Relaxed structures: In0.4375Al0.5Ga0.0625Sb/In0.25Ga0.75Sb on In0.125Al0.875Sb(001)

Each layer is strained to the substrate's lattice, and an alloy is one quasirandom cell.

Bulk In0.4375Al0.5Ga0.0625Sb, strained in its (001) plane (8 Al, 1 Ga, 7 In and 16 Sb atoms), relaxed in r2SCAN+rVV10:
32
Lattice="8.7823 0 0 0 8.7823 0 0 0 12.8414" pbc="T T T"
Al 4.419 4.416 0.844
Al 8.753 4.422 0.847
In 8.754 8.75 0.846
Al 4.424 8.749 0.853
Sb 2.195 4.487 2.314
Sb 6.585 4.394 2.41
Sb 2.278 8.689 2.432
Sb 6.508 0 2.528
In 2.205 2.239 3.994
Al 6.577 2.24 3.995
Al 2.205 6.541 3.993
Al 6.576 6.545 3.994
Sb 4.391 6.49 5.519
Sb 8.78 6.501 5.51
Sb 4.486 2.285 5.616
Sb 8.689 2.284 5.605
Al 4.416 4.42 7.176
Ga 8.751 4.423 7.17
In 4.424 8.749 7.177
In 8.748 8.754 7.18
Sb 2.192 4.396 8.644
Sb 6.582 4.487 8.741
Sb 2.197 0.004 8.833
Sb 6.585 8.691 8.933
In 2.216 2.257 10.453
In 6.569 2.25 10.45
In 2.214 6.533 10.455
Al 6.572 6.534 10.452
Sb 8.691 6.488 12.037
Sb 0.001 2.29 12.136
Sb 4.487 6.571 12.114
Sb 4.393 2.201 12.214

Bulk In0.25Ga0.75Sb, strained in its (001) plane (12 Ga, 4 In and 16 Sb atoms), relaxed in r2SCAN+rVV10:
32
Lattice="8.7823 0 0 0 8.7823 0 0 0 12.4377" pbc="T T T"
Ga 8.725 4.415 0.745
Ga 4.442 4.408 0.751
Ga 4.459 8.762 0.754
In 8.733 8.763 0.756
Sb 2.295 0.001 2.243
Sb 2.19 4.392 2.16
Sb 6.583 4.408 2.359
Sb 6.506 8.772 2.443
In 2.207 2.219 3.908
Ga 6.567 2.216 3.922
In 2.208 6.565 3.907
Ga 6.569 6.57 3.918
Sb 4.472 2.208 5.544
Sb 8.695 2.196 5.52
Sb 4.487 6.574 5.521
Sb 8.682 6.586 5.497
Ga 4.435 4.406 7.023
Ga 8.731 4.406 7.02
Ga 4.438 8.767 7.026
Ga 8.733 8.767 7.023
Sb 2.205 4.471 8.452
Sb 2.195 8.696 8.476
Sb 6.586 0.001 8.599
Sb 6.569 4.391 8.575
In 2.216 2.206 10.086
Ga 6.567 2.212 10.085
Ga 2.217 6.568 10.073
Ga 6.573 6.572 10.081
Sb 8.68 2.284 11.637
Sb 8.773 6.503 11.553
Sb 4.412 6.585 11.633
Sb 4.496 2.193 11.716

A superlattice of the two layers (14 Al, 18 Ga, 16 In and 48 Sb atoms), relaxed in r2SCAN:
96
Lattice="8.7823 0 0 0 8.7823 0 0 0 37.9186" pbc="T T T"
Al 8.73 4.401 0.825
Al 4.438 4.399 0.874
Al 4.447 8.773 0.888
In 8.735 8.774 0.87
Sb 2.181 4.464 2.297
Sb 6.596 4.391 2.438
Sb 2.276 8.709 2.435
Sb 6.511 0.007 2.575
In 2.201 2.244 4.017
Al 6.58 2.246 4.029
Al 2.2 6.537 3.974
Al 6.58 6.543 4.017
Sb 0.007 6.5 5.519
Sb 4.381 6.486 5.521
Sb 4.484 2.289 5.638
Sb 8.691 2.286 5.632
Al 4.412 4.425 7.192
Ga 8.754 4.428 7.189
In 4.42 8.745 7.19
In 8.752 8.749 7.197
Sb 2.193 4.399 8.663
Sb 6.581 4.49 8.756
Sb 2.196 0.004 8.852
Sb 6.585 8.689 8.947
In 2.213 2.26 10.471
In 6.572 2.253 10.468
In 2.212 6.533 10.474
Al 6.576 6.534 10.47
Sb 8.691 6.479 12.062
Sb 4.487 6.569 12.123
Sb 4.391 2.201 12.226
Sb 0.002 2.297 12.165
Al 4.415 4.417 13.695
Al 8.756 4.423 13.733
Al 4.42 8.745 13.698
In 8.758 8.746 13.705
Sb 2.215 4.496 15.196
Sb 6.563 4.396 15.273
Sb 2.286 8.677 15.289
Sb 6.499 8.779 15.367
In 2.233 2.227 16.849
Al 6.55 2.229 16.837
Al 6.555 6.555 16.847
Al 2.236 6.551 16.885
Sb 8.763 6.496 18.333
Sb 8.684 2.284 18.393
Sb 4.492 2.206 18.513
Sb 4.422 6.572 18.458
Ga 4.44 4.401 20.01
Ga 8.725 4.404 19.968
Ga 4.459 8.77 19.988
In 8.734 8.765 19.97
Sb 2.181 4.39 21.401
Sb 2.291 0.001 21.471
Sb 6.591 4.399 21.598
Sb 6.511 8.777 21.671
In 2.203 2.216 23.144
In 2.204 6.567 23.14
Ga 6.571 6.571 23.15
Ga 6.571 2.213 23.164
Sb 8.681 6.587 24.736
Sb 4.47 2.207 24.782
Sb 8.696 2.194 24.763
Sb 4.486 6.575 24.755
Ga 4.435 4.407 26.263
Ga 8.731 4.406 26.26
Ga 4.437 8.766 26.267
Ga 8.733 8.766 26.263
Sb 2.204 4.471 27.697
Sb 2.193 8.697 27.717
Sb 6.588 0 27.841
Sb 6.571 4.392 27.821
In 2.214 2.204 29.334
Ga 6.572 2.209 29.333
Ga 2.214 6.57 29.315
Ga 6.576 6.574 29.329
Sb 8.774 6.507 30.809
Sb 8.681 2.282 30.895
Sb 4.41 6.592 30.873
Sb 4.496 2.186 30.958
Ga 4.438 4.409 32.412
Ga 8.723 4.416 32.441
Ga 4.458 8.761 32.447
In 8.736 8.763 32.462
Sb 2.206 4.393 33.84
Sb 2.303 0.001 33.952
Sb 6.557 4.41 34.032
Sb 6.499 8.771 34.143
In 2.232 2.231 35.604
Ga 6.541 2.228 35.607
In 2.234 6.554 35.603
Ga 6.541 6.56 35.609
Sb 8.681 6.51 37.143
Sb 8.688 2.272 37.157
Sb 4.479 2.204 37.284
Sb 4.489 6.578 37.272
